Relaxed structures from a DFT study of an O vacancy holding one H in amorphous InGaZnO4 (cooled at 3 K/ps)

They can include metastable forms and reference structures, such as a clean host or a free molecule. Learned potentials proposed many of the starting structures, and made any amorphous part.

A periodic cell (Ga24HIn24O95Zn24, charge +1), relaxed in r2SCAN:
168
Lattice="12.8984 0 0 0 12.8984 0 0 0 12.8984" pbc="T T T"
Zn 5.856 8.331 0.071
O 9.714 11.935 0.149
O 1.481 2.903 0.249
Zn 3.35 6.576 0.238
Ga 7.881 12.196 0.309
O 11.405 1.353 0.373
O 4.7 2.266 0.414
O 7.739 4.282 0.368
Zn 8.038 6.303 0.423
O 12.662 7.092 0.365
O 11.551 4.039 0.607
O 5.863 12.218 0.574
Ga 10.933 7.679 0.81
O 7.861 1.036 1.033
Zn 5.857 4.751 1.208
O 9.732 6.416 1.214
O 4.859 9.536 1.181
Ga 0.919 12.203 1.346
O 7.668 10.601 1.399
O 6.441 6.818 1.463
Zn 10.623 0.009 1.605
In 12.774 2.433 1.556
O 3.952 5.089 1.551
In 3.134 3.115 1.654
O 2.623 7.678 1.701
O 12.114 11.558 1.674
In 5.816 1.108 1.834
In 8.431 2.837 1.848
O 0.998 5.108 1.84
Zn 3.142 9.517 2.061
Ga 5.939 10.662 2.094
O 2.288 11.274 2.126
Zn 10.842 5.019 2.166
O 10.8 8.907 2.215
In 0.7 7.172 2.307
Zn 9.04 9.796 2.342
O 0.885 0.822 2.424
O 6.494 3.149 2.614
O 3.976 1.503 2.881
Zn 3.494 6.371 3.008
O 10.179 1.221 3.128
O 11.77 6.531 3.136
O 5.29 12.08 3.102
Zn 3.346 12.54 3.097
O 9.527 3.943 3.169
O 12.205 3.488 3.281
H 0.519 9.118 3.345
In 6.736 7.541 3.389
In 11.742 10.437 3.354
O 2.105 3.268 3.53
Ga 0.826 4.56 3.675
O 6.17 9.534 3.726
O 9.764 11.187 3.718
O 8.745 8.353 3.755
O 7.136 0.927 3.876
O 1.762 6.251 4.039
Ga 10.491 7.575 3.956
O 3.219 9.464 4.113
Zn 8.893 0.078 4.173
Ga 11.014 2.466 4.247
Zn 0.745 0.354 4.268
O 4.787 6.94 4.256
Ga 6.366 2.591 4.48
O 7.142 5.823 4.494
O 4.896 3.76 4.748
In 3.387 2.249 4.843
Ga 6.04 12.5 4.792
O 12.832 11.448 4.886
O 2.568 0.135 4.963
In 8.787 4.761 5.009
Ga 4.821 9.598 5.001
In 1.431 9.799 5.009
Ga 5.435 5.466 5.14
O 11.09 9.039 5.085
O 12.362 1.433 5.295
In 8.973 9.935 5.327
O 10.163 6.347 5.371
O 7.59 11.606 5.426
O 5.276 1.213 5.636
O 10.414 3.455 5.713
O 0.283 4.821 5.665
O 4.831 11.359 5.685
O 7.513 3.223 5.805
Ga 1.381 6.373 5.837
O 9.556 0.597 6.055
O 0.66 8.083 6.091
In 11.449 12.552 6.213
Zn 0.54 2.8 6.397
Zn 11.371 5.085 6.364
Ga 3.308 12.084 6.404
O 2.434 2.861 6.571
O 5.138 8.825 6.639
Zn 9.133 2.335 6.704
O 8.042 8.645 6.653
Ga 11.935 8.763 6.755
O 2.221 10.621 6.786
O 5.363 5.52 6.977
O 2.756 6.156 6.958
Zn 9.099 7.122 6.962
O 10.135 10.948 6.986
In 8.242 12.239 7.31
O 8.56 5.353 7.368
Ga 5.259 1.269 7.543
Ga 6.639 9.099 7.747
In 3.371 4.229 7.846
In 6.796 4.181 7.777
In 4.332 7.259 7.769
O 10.796 7.793 7.777
O 3.792 0.182 7.854
O 12.521 2.595 8.096
O 5.08 2.998 8.118
O 12.678 9.788 8.134
O 12.165 12.567 8.129
O 6.886 0.715 8.15
O 8.578 2.891 8.417
O 11.408 5.129 8.384
Ga 1.627 9.899 8.392
O 7.133 10.71 8.453
O 1.531 4.693 8.877
O 5.997 7.862 8.951
O 2.689 8.384 8.998
In 11.023 11.011 9.017
Ga 12.592 1.097 9.164
Ga 12.772 4.057 9.157
Ga 11.384 6.848 9.233
In 9.296 4.707 9.313
O 9.145 12.505 9.279
O 4.008 5.745 9.464
Zn 2.952 12.845 9.577
In 8.103 1.41 9.837
In 1.959 6.503 9.775
O 2.28 10.967 9.757
O 7.199 4.937 9.873
O 1.32 0.918 9.972
Ga 8.043 11.099 9.992
O 0.023 7.265 10.079
O 9.885 6.513 10.219
O 9.421 9.931 10.285
O 11.351 1.329 10.5
In 5.929 6.56 10.581
O 3.358 2.766 10.801
O 12.418 4.093 10.944
In 3.409 9.284 10.93
O 11.936 11.217 10.929
O 4.328 0.146 11
O 6.541 2.193 11.017
O 9.044 3.233 10.99
Zn 9.115 8.092 11.03
Zn 3.749 4.567 11.164
O 5.231 10.117 11.17
Zn 1.019 11.145 11.281
O 7.316 12.1 11.334
Ga 4.78 1.87 11.516
Ga 7.157 3.881 11.509
Zn 1.759 1.837 11.567
Zn 12.871 8.333 11.722
Ga 5.441 11.792 11.72
In 10.896 2.901 11.839
O 2.18 5.719 11.769
O 4.391 7.558 11.799
Zn 11.957 0.081 11.867
O 5.529 4.883 11.946
O 7.43 7.549 11.858
O 1.559 9.373 11.91
O 10.805 8.632 12.137
Zn 10.461 10.513 12.074
O 0.995 12.691 12.477
In 0.432 4.98 12.702

A periodic cell (Ga24HIn24O95Zn24, charge +1), relaxed in HSE06:
168
Lattice="12.8984 0 0 0 12.8984 0 0 0 12.8984" pbc="T T T"
Zn 3.316 6.601 0.221
O 9.712 11.927 0.185
O 1.487 2.891 0.267
O 7.694 4.322 0.329
Ga 7.885 12.197 0.343
O 11.403 1.366 0.374
O 4.703 2.241 0.418
Zn 8.012 6.373 0.402
O 12.652 7.089 0.362
O 11.562 4.032 0.586
O 5.866 12.23 0.607
Ga 10.933 7.699 0.817
O 7.866 1.045 1.061
Zn 5.817 4.856 1.126
O 9.724 6.431 1.153
O 4.867 9.528 1.236
O 7.661 10.608 1.429
Ga 0.917 12.203 1.372
O 3.918 5.088 1.52
O 6.432 6.831 1.453
Zn 10.644 0.018 1.617
In 12.772 2.432 1.551
In 3.15 3.103 1.644
O 2.585 7.683 1.703
O 12.122 11.548 1.703
In 8.35 2.901 1.782
O 0.967 5.101 1.835
In 5.815 1.103 1.851
Zn 10.82 5.029 2.114
Zn 3.138 9.514 2.086
Ga 5.946 10.653 2.137
O 2.286 11.278 2.146
O 10.792 8.918 2.224
In 0.678 7.146 2.296
O 0.86 0.824 2.439
Zn 9.03 9.804 2.381
O 6.468 3.118 2.628
O 3.973 1.497 2.877
Zn 3.469 6.362 2.993
O 9.492 3.951 3.077
O 11.735 6.547 3.099
O 5.302 12.077 3.131
Zn 3.36 12.531 3.116
O 10.275 1.145 3.21
O 12.217 3.461 3.286
In 6.717 7.535 3.37
H 0.503 9.144 3.379
In 11.729 10.437 3.374
O 2.138 3.289 3.517
Ga 0.827 4.542 3.667
O 8.734 8.35 3.771
O 6.171 9.519 3.754
O 9.759 11.163 3.763
O 7.155 0.909 3.911
O 1.734 6.244 4.026
Ga 10.476 7.581 3.957
O 3.219 9.47 4.141
Zn 8.916 0.08 4.206
O 4.788 6.904 4.222
Zn 0.746 0.331 4.281
Ga 11.092 2.403 4.281
Ga 6.375 2.574 4.486
O 7.156 5.842 4.498
In 3.401 2.256 4.826
O 4.915 3.749 4.766
Ga 6.056 12.497 4.815
In 8.797 4.74 4.917
O 12.814 11.441 4.909
O 2.575 0.145 4.97
Ga 4.823 9.611 5.018
In 1.428 9.799 5.014
Ga 5.452 5.458 5.124
O 11.082 9.025 5.101
O 12.403 1.417 5.35
O 10.148 6.317 5.34
In 8.973 9.929 5.357
O 7.591 11.592 5.47
O 5.279 1.214 5.635
O 10.407 3.446 5.661
O 0.281 4.82 5.667
O 4.831 11.364 5.701
O 7.529 3.247 5.779
Ga 1.379 6.369 5.825
O 9.568 0.59 6.102
O 0.672 8.082 6.087
In 11.45 12.543 6.24
Zn 0.58 2.802 6.425
Zn 11.354 5.065 6.357
Ga 3.31 12.095 6.407
O 2.472 2.875 6.555
O 5.146 8.827 6.645
Zn 9.13 2.353 6.684
O 8.058 8.653 6.691
Ga 11.948 8.747 6.753
O 2.213 10.636 6.783
O 2.774 6.16 6.921
Zn 9.101 7.106 6.932
O 5.375 5.537 6.961
O 10.132 10.954 7.019
In 8.241 12.239 7.335
O 8.567 5.353 7.383
Ga 5.257 1.29 7.535
In 6.809 4.204 7.748
O 10.826 7.743 7.745
In 3.389 4.252 7.812
In 4.332 7.259 7.752
Ga 6.641 9.103 7.761
O 3.797 0.196 7.851
O 6.878 0.723 8.139
O 12.57 2.581 8.12
O 5.097 3.024 8.093
O 12.68 9.78 8.129
O 12.158 12.562 8.148
O 8.57 2.91 8.402
O 11.404 5.097 8.39
Ga 1.628 9.898 8.381
O 7.136 10.707 8.485
O 1.534 4.705 8.845
O 5.963 7.875 8.957
O 2.676 8.374 8.982
In 11.04 10.999 9.022
Ga 12.618 1.083 9.178
Ga 12.786 4.056 9.162
Ga 11.388 6.82 9.217
In 9.282 4.72 9.311
O 9.113 12.546 9.305
O 3.993 5.745 9.437
Zn 2.98 12.832 9.58
In 8.088 1.449 9.8
In 1.953 6.496 9.761
O 2.299 10.948 9.751
O 7.191 4.949 9.863
O 1.331 0.871 9.997
Ga 8.062 11.116 10.006
O 0.022 7.247 10.062
O 9.886 6.521 10.198
O 9.45 9.955 10.268
O 11.387 1.34 10.511
In 5.911 6.564 10.569
O 3.371 2.734 10.819
O 12.437 4.09 10.945
In 3.375 9.271 10.899
O 11.94 11.232 10.926
O 4.361 0.122 11.008
O 6.552 2.193 11.016
O 9.058 3.251 10.976
Zn 9.129 8.103 11.015
Zn 3.723 4.553 11.128
O 5.184 10.076 11.303
Zn 1.021 11.149 11.28
O 7.309 12.019 11.388
Ga 4.796 1.849 11.527
Ga 7.142 3.896 11.478
Zn 1.779 1.807 11.589
Zn 12.858 8.313 11.709
In 10.907 2.904 11.823
O 2.163 5.712 11.751
O 4.356 7.555 11.763
O 7.405 7.597 11.816
Ga 5.446 11.774 11.768
Zn 11.974 0.092 11.879
O 5.502 4.888 11.902
O 1.542 9.363 11.877
O 10.799 8.646 12.144
Zn 10.471 10.532 12.073
O 1 12.678 12.504
In 0.433 4.971 12.7
Zn 5.816 8.496 12.82

A periodic cell (Ga24HIn24O95Zn24, net moment 1 μB), relaxed in r2SCAN:
168
Lattice="12.8984 0 0 0 12.8984 0 0 0 12.8984" pbc="T T T"
Zn 5.846 8.312 0.083
O 9.698 11.944 0.099
O 1.498 2.967 0.194
O 11.392 1.333 0.323
O 4.669 2.297 0.344
Zn 3.317 6.612 0.251
Ga 7.859 12.204 0.275
O 7.739 4.274 0.367
Zn 8.025 6.294 0.397
O 12.628 7.085 0.364
O 11.545 4.063 0.489
O 5.822 12.224 0.549
Ga 10.901 7.687 0.797
O 7.824 1.049 0.979
Zn 5.855 4.78 1.241
O 9.716 6.405 1.186
O 4.857 9.535 1.173
Ga 0.861 12.148 1.324
In 12.791 2.4 1.449
O 7.662 10.646 1.408
O 6.441 6.832 1.45
Zn 10.593 0.013 1.583
In 3.134 3.128 1.603
O 3.934 5.12 1.554
O 2.583 7.681 1.734
O 12.05 11.577 1.732
In 5.791 1.129 1.778
O 0.991 5.146 1.835
In 8.428 2.812 1.864
Zn 10.827 4.995 2.099
Zn 3.138 9.516 2.058
Ga 5.924 10.681 2.083
O 2.249 11.259 2.12
O 10.777 8.895 2.216
O 0.925 0.819 2.335
In 0.643 7.186 2.341
Zn 9.036 9.833 2.351
O 6.471 3.166 2.579
O 3.976 1.516 2.836
Zn 3.322 12.558 3.048
O 10.088 1.264 3.068
O 12.173 3.45 3.137
Zn 3.406 6.359 3.059
O 11.711 6.493 3.138
O 5.271 12.098 3.085
O 9.523 3.951 3.172
In 6.714 7.564 3.38
In 11.759 10.393 3.386
O 2.111 3.259 3.466
Ga 0.79 4.506 3.624
O 8.721 8.379 3.747
O 6.162 9.56 3.721
O 9.783 11.177 3.743
O 7.123 0.965 3.842
Ga 10.454 7.574 3.949
O 1.655 6.26 4.104
O 3.242 9.586 4.077
Zn 8.881 0.082 4.17
Zn 0.712 0.422 4.188
Ga 10.956 2.534 4.181
O 4.765 6.953 4.228
O 7.124 5.794 4.391
Ga 6.361 2.627 4.457
O 4.883 3.784 4.74
In 3.378 2.271 4.81
O 12.804 11.569 4.846
Ga 6.038 12.54 4.76
O 2.55 0.151 4.916
In 8.787 4.816 5.029
Ga 4.82 9.659 5.002
In 1.464 10.046 4.953
Ga 5.432 5.493 5.121
O 11.121 8.98 5.104
O 12.294 1.441 5.213
In 8.971 9.937 5.343
O 10.11 6.408 5.399
O 7.597 11.65 5.384
O 0.312 4.498 5.526
O 5.259 1.243 5.615
O 10.435 3.531 5.687
H 0.771 8.604 5.702
O 4.857 11.416 5.701
O 7.516 3.251 5.779
Ga 1.31 6.078 5.927
O 9.537 0.648 6.041
In 11.414 12.581 6.189
Zn 11.475 5.208 6.326
Zn 0.525 2.688 6.358
Ga 3.336 12.18 6.394
O 2.44 2.76 6.591
O 7.954 8.652 6.608
O 5.071 8.861 6.637
Zn 9.178 2.401 6.686
Ga 12.021 8.488 6.716
O 2.875 6.013 6.798
O 12.76 6.796 6.788
O 2.264 10.732 6.784
O 5.501 5.619 6.943
Zn 9.076 7.185 7.017
O 10.064 10.993 6.954
In 8.215 12.284 7.287
O 8.554 5.398 7.378
Ga 5.24 1.309 7.524
In 4.32 7.225 7.718
Ga 6.583 9.131 7.732
In 6.809 4.206 7.751
O 3.773 0.243 7.875
In 3.324 4.16 7.883
O 10.635 8.043 7.933
O 12.758 9.66 8.005
O 6.853 0.748 8.127
O 12.479 2.521 8.059
O 5.087 3.045 8.082
O 12.168 12.467 8.094
Ga 1.664 9.927 8.332
O 8.558 2.912 8.393
O 7.097 10.739 8.422
O 11.319 5.061 8.458
O 1.454 4.733 8.753
O 2.672 8.365 8.909
In 11.045 10.792 8.882
O 5.939 7.902 8.95
Ga 12.533 1.016 9.13
Ga 12.736 4.007 9.091
Ga 11.341 6.853 9.155
In 9.274 4.716 9.315
O 9.088 12.542 9.254
O 3.956 5.763 9.419
Zn 2.885 12.866 9.594
In 1.896 6.512 9.726
O 2.268 10.963 9.737
In 8.077 1.43 9.813
O 7.183 4.949 9.877
O 1.269 0.972 9.959
Ga 8.024 11.13 9.954
O 12.851 7.157 10.112
O 9.886 6.501 10.24
O 9.37 9.926 10.249
O 11.274 1.241 10.453
O 3.374 2.9 10.647
In 5.943 6.591 10.564
O 11.903 11.112 10.798
O 12.713 3.762 10.924
In 3.413 9.254 10.863
O 4.306 0.192 10.955
O 6.504 2.225 10.982
O 9.046 3.227 10.977
Zn 9.105 8.088 10.993
O 5.188 10.154 11.129
Zn 3.782 4.672 11.165
Zn 0.966 11.017 11.242
Zn 1.592 2.313 11.261
O 7.281 12.1 11.318
Ga 4.718 1.922 11.444
Ga 7.144 3.889 11.514
O 2.164 5.755 11.742
Zn 12.809 8.296 11.694
Ga 5.402 11.826 11.687
Zn 11.932 0.01 11.803
In 10.917 2.847 11.77
O 4.387 7.558 11.793
O 7.422 7.564 11.849
O 1.556 9.25 11.818
O 5.54 4.927 11.956
Zn 10.415 10.526 11.985
O 10.776 8.644 12.129
O 0.856 12.497 12.448
In 0.432 5.015 12.696

A periodic cell (Ga24HIn24O95Zn24, net moment 1 μB), relaxed in HSE06:
168
Lattice="12.8984 0 0 0 12.8984 0 0 0 12.8984" pbc="T T T"
Zn 5.822 8.355 0.046
O 9.698 11.931 0.127
O 1.499 2.957 0.208
Zn 3.285 6.62 0.239
O 11.387 1.346 0.321
O 7.715 4.293 0.339
Ga 7.864 12.198 0.302
O 4.682 2.286 0.355
Zn 8.016 6.325 0.386
O 12.621 7.078 0.367
O 11.556 4.057 0.469
O 5.821 12.23 0.578
Ga 10.903 7.702 0.806
O 7.827 1.05 1.006
Zn 5.83 4.819 1.189
O 9.716 6.418 1.151
O 4.86 9.532 1.213
Ga 0.861 12.147 1.343
In 12.788 2.396 1.442
O 6.44 6.853 1.443
O 7.658 10.655 1.441
O 3.913 5.111 1.528
Zn 10.61 0.018 1.589
In 3.144 3.115 1.593
O 2.553 7.683 1.736
In 5.793 1.123 1.791
In 8.38 2.85 1.819
O 0.969 5.138 1.83
O 12.059 11.572 1.762
Zn 10.818 5.001 2.065
Zn 3.131 9.514 2.079
Ga 5.925 10.68 2.109
O 2.259 11.269 2.116
O 10.774 8.904 2.226
O 0.899 0.82 2.346
In 0.629 7.162 2.335
Zn 9.033 9.845 2.388
O 6.458 3.155 2.578
O 3.977 1.51 2.83
Zn 3.39 6.346 3.042
O 10.14 1.221 3.119
O 12.18 3.429 3.134
O 9.501 3.954 3.101
O 11.691 6.51 3.113
O 5.281 12.096 3.11
Zn 3.334 12.549 3.064
In 6.702 7.569 3.372
In 11.755 10.392 3.402
O 2.138 3.271 3.45
Ga 0.794 4.487 3.616
O 6.152 9.55 3.74
O 8.715 8.383 3.763
O 9.788 11.162 3.785
O 7.13 0.96 3.863
Ga 10.446 7.583 3.95
O 1.639 6.248 4.09
O 3.232 9.606 4.103
Zn 8.893 0.088 4.199
Zn 0.712 0.396 4.198
Ga 11.007 2.486 4.195
O 4.766 6.926 4.197
O 7.135 5.82 4.4
Ga 6.364 2.62 4.453
O 4.896 3.78 4.735
In 3.39 2.276 4.79
Ga 6.047 12.543 4.78
O 2.555 0.163 4.923
O 12.794 11.555 4.872
In 8.796 4.8 4.952
Ga 4.815 9.676 5.015
In 1.452 10.029 4.977
Ga 5.444 5.487 5.102
O 11.119 8.969 5.118
O 12.318 1.427 5.245
O 10.095 6.386 5.373
In 8.978 9.943 5.37
O 7.6 11.652 5.416
O 0.315 4.49 5.516
O 5.256 1.249 5.611
O 10.425 3.523 5.64
H 0.804 8.572 5.715
O 4.856 11.424 5.717
O 7.522 3.278 5.753
Ga 1.3 6.08 5.91
O 9.545 0.643 6.08
In 11.415 12.578 6.21
Zn 11.467 5.199 6.308
Zn 0.554 2.691 6.371
Ga 3.333 12.188 6.397
O 2.471 2.787 6.564
O 7.965 8.669 6.631
O 5.076 8.864 6.641
Zn 9.166 2.417 6.665
Ga 12.011 8.474 6.724
O 2.852 6.048 6.803
O 12.748 6.787 6.762
O 2.258 10.742 6.79
O 5.473 5.616 6.925
Zn 9.072 7.177 6.99
O 10.065 11 6.986
In 8.212 12.287 7.31
O 8.55 5.402 7.387
Ga 5.23 1.331 7.513
In 6.811 4.231 7.727
In 4.319 7.233 7.711
Ga 6.584 9.138 7.741
In 3.341 4.194 7.837
O 3.77 0.259 7.87
O 10.637 8.016 7.928
O 12.762 9.648 8.003
O 6.842 0.763 8.106
O 12.517 2.513 8.07
O 5.093 3.069 8.061
O 12.164 12.467 8.105
Ga 1.667 9.924 8.331
O 8.543 2.935 8.375
O 7.103 10.738 8.446
O 11.322 5.041 8.461
O 1.47 4.72 8.748
O 5.931 7.899 8.943
O 2.667 8.361 8.914
In 11.072 10.78 8.884
Ga 12.556 1.01 9.137
Ga 12.75 4.004 9.092
Ga 11.341 6.831 9.147
In 9.263 4.729 9.307
O 9.043 12.588 9.28
O 3.947 5.77 9.398
Zn 2.909 12.855 9.602
In 1.892 6.501 9.706
O 2.271 10.952 9.737
In 8.053 1.472 9.775
O 7.177 4.961 9.867
O 1.283 0.951 9.974
Ga 8.037 11.144 9.968
O 12.855 7.146 10.089
O 9.888 6.499 10.23
O 9.393 9.945 10.231
O 11.306 1.25 10.457
In 5.942 6.603 10.559
O 3.392 2.881 10.679
O 11.906 11.122 10.792
O 12.724 3.762 10.921
In 3.388 9.239 10.858
O 4.335 0.177 10.969
O 6.515 2.229 10.984
O 9.063 3.245 10.956
Zn 9.121 8.096 10.983
Zn 3.775 4.673 11.13
O 5.141 10.129 11.204
Zn 0.967 11.017 11.247
Zn 1.606 2.312 11.262
O 7.275 12.022 11.368
Ga 4.734 1.905 11.461
Ga 7.136 3.905 11.489
O 2.148 5.75 11.724
Zn 12.804 8.266 11.686
Ga 5.401 11.803 11.726
Zn 11.949 0.02 11.81
In 10.925 2.849 11.754
O 4.372 7.55 11.78
O 7.415 7.583 11.824
O 1.541 9.24 11.799
O 5.532 4.937 11.926
Zn 10.423 10.536 11.978
O 10.774 8.651 12.137
O 0.852 12.482 12.469
In 0.437 5.002 12.695

A periodic cell (Ga24HIn24O95Zn24, charge -1), relaxed in r2SCAN:
168
Lattice="12.8984 0 0 0 12.8984 0 0 0 12.8984" pbc="T T T"
Zn 5.851 8.268 0.105
O 9.71 11.965 0.088
O 1.498 3.005 0.217
O 11.374 1.35 0.339
O 4.669 2.3 0.337
Zn 3.3 6.644 0.252
Ga 7.867 12.22 0.27
O 7.725 4.26 0.375
Zn 8.032 6.277 0.389
O 12.648 7.142 0.393
O 11.565 4.077 0.497
O 5.821 12.231 0.53
Ga 10.899 7.685 0.794
O 7.813 1.065 0.96
O 9.737 6.369 1.13
O 4.89 9.547 1.138
Zn 5.857 4.781 1.251
Ga 0.888 12.165 1.28
O 7.685 10.698 1.442
In 12.794 2.399 1.458
O 3.94 5.13 1.549
O 6.464 6.821 1.467
In 3.145 3.144 1.604
Zn 10.632 12.882 1.61
O 2.607 7.704 1.731
O 12.086 11.564 1.697
In 5.789 1.131 1.769
In 8.438 2.796 1.88
O 0.989 5.272 1.873
Zn 3.155 9.54 2.019
O 2.352 11.316 1.963
Zn 10.837 5.003 2.112
Ga 5.936 10.687 2.076
O 10.73 8.898 2.182
O 0.925 0.814 2.336
In 0.623 7.363 2.429
Zn 9.064 9.88 2.385
O 6.476 3.154 2.589
O 3.978 1.533 2.828
Zn 3.327 12.565 3.033
O 10.1 1.268 3.065
O 12.179 3.468 3.135
Zn 3.376 6.374 3.052
O 11.686 6.501 3.147
O 5.287 12.113 3.072
O 9.518 3.96 3.169
In 11.935 10.268 3.31
In 6.722 7.566 3.399
O 2.114 3.311 3.454
Ga 0.787 4.566 3.613
O 6.156 9.559 3.703
O 7.16 0.954 3.843
O 8.726 8.377 3.765
O 9.889 11.159 3.759
Ga 10.444 7.558 3.988
O 3.257 9.631 4.04
O 1.647 6.313 4.146
Zn 8.92 0.045 4.165
Zn 0.699 0.351 4.183
Ga 10.99 2.52 4.19
O 4.758 6.941 4.222
O 7.12 5.795 4.416
Ga 6.36 2.603 4.463
O 4.886 3.772 4.739
In 3.361 2.279 4.794
Ga 6.061 12.531 4.751
O 2.563 0.178 4.886
In 1.388 9.827 4.857
O 12.791 11.558 4.867
In 8.781 4.794 5.026
Ga 4.813 9.668 4.987
Ga 5.42 5.483 5.117
O 12.311 1.443 5.205
O 11.117 8.929 5.168
O 10.091 6.377 5.424
In 9.043 9.928 5.353
O 7.622 11.629 5.366
O 0.309 4.505 5.518
O 5.273 1.24 5.591
O 10.432 3.513 5.69
O 4.869 11.418 5.694
O 7.515 3.237 5.786
O 9.553 0.631 6.043
Ga 1.283 6.096 5.956
H 0.907 8.535 5.996
In 11.429 12.542 6.168
Zn 0.528 2.691 6.345
Zn 11.463 5.179 6.346
Ga 3.298 12.137 6.342
O 2.443 2.775 6.583
O 7.972 8.651 6.604
O 5.081 8.851 6.615
Zn 9.18 2.379 6.69
O 2.231 10.687 6.697
O 2.845 6.029 6.836
Ga 12.018 8.455 6.773
O 5.459 5.586 6.946
O 12.715 6.74 6.854
Zn 9.072 7.17 7.031
O 10.057 10.987 6.984
In 8.217 12.274 7.278
O 8.534 5.385 7.397
Ga 5.223 1.281 7.499
In 4.313 7.233 7.713
Ga 6.592 9.125 7.711
O 3.749 0.216 7.824
In 6.796 4.185 7.75
In 3.332 4.165 7.881
O 10.616 8.015 7.981
O 6.839 0.73 8.115
O 12.483 2.525 8.051
O 5.077 3.014 8.081
O 12.732 9.648 8.058
O 12.155 12.473 8.098
Ga 1.654 9.936 8.276
O 8.549 2.891 8.396
O 7.093 10.734 8.411
O 11.301 5.03 8.499
O 1.462 4.719 8.773
O 5.95 7.892 8.929
O 2.666 8.372 8.9
In 11.037 10.803 8.899
Ga 12.531 1.021 9.127
Ga 12.742 3.994 9.107
Ga 11.33 6.824 9.192
In 9.258 4.698 9.326
O 9.079 12.538 9.255
O 3.96 5.772 9.428
Zn 2.875 12.88 9.559
In 1.891 6.516 9.717
O 2.245 10.981 9.687
In 8.058 1.415 9.814
O 1.278 1.008 9.938
O 7.166 4.934 9.878
Ga 8.009 11.126 9.948
O 12.846 7.136 10.141
O 9.873 6.472 10.275
O 9.348 9.923 10.262
O 11.274 1.261 10.454
In 5.932 6.59 10.554
O 3.359 2.921 10.659
In 3.403 9.274 10.841
O 11.883 11.125 10.812
O 4.296 0.207 10.93
O 12.736 3.762 10.943
O 6.49 2.225 10.976
O 9.041 3.219 10.988
Zn 9.103 8.08 10.996
O 5.171 10.196 11.046
Zn 3.771 4.69 11.183
Zn 0.959 11.061 11.204
Zn 1.564 2.351 11.262
O 7.28 12.113 11.309
Ga 4.701 1.931 11.435
Ga 7.134 3.884 11.522
O 2.16 5.777 11.746
Zn 12.818 8.314 11.702
Ga 5.394 11.841 11.671
Zn 11.882 0.014 11.819
In 10.925 2.868 11.778
O 4.387 7.579 11.784
O 7.413 7.551 11.847
O 1.55 9.295 11.797
O 5.536 4.935 11.96
Zn 10.404 10.513 12.003
O 10.77 8.637 12.114
O 0.84 12.549 12.408
In 0.439 5.071 12.752
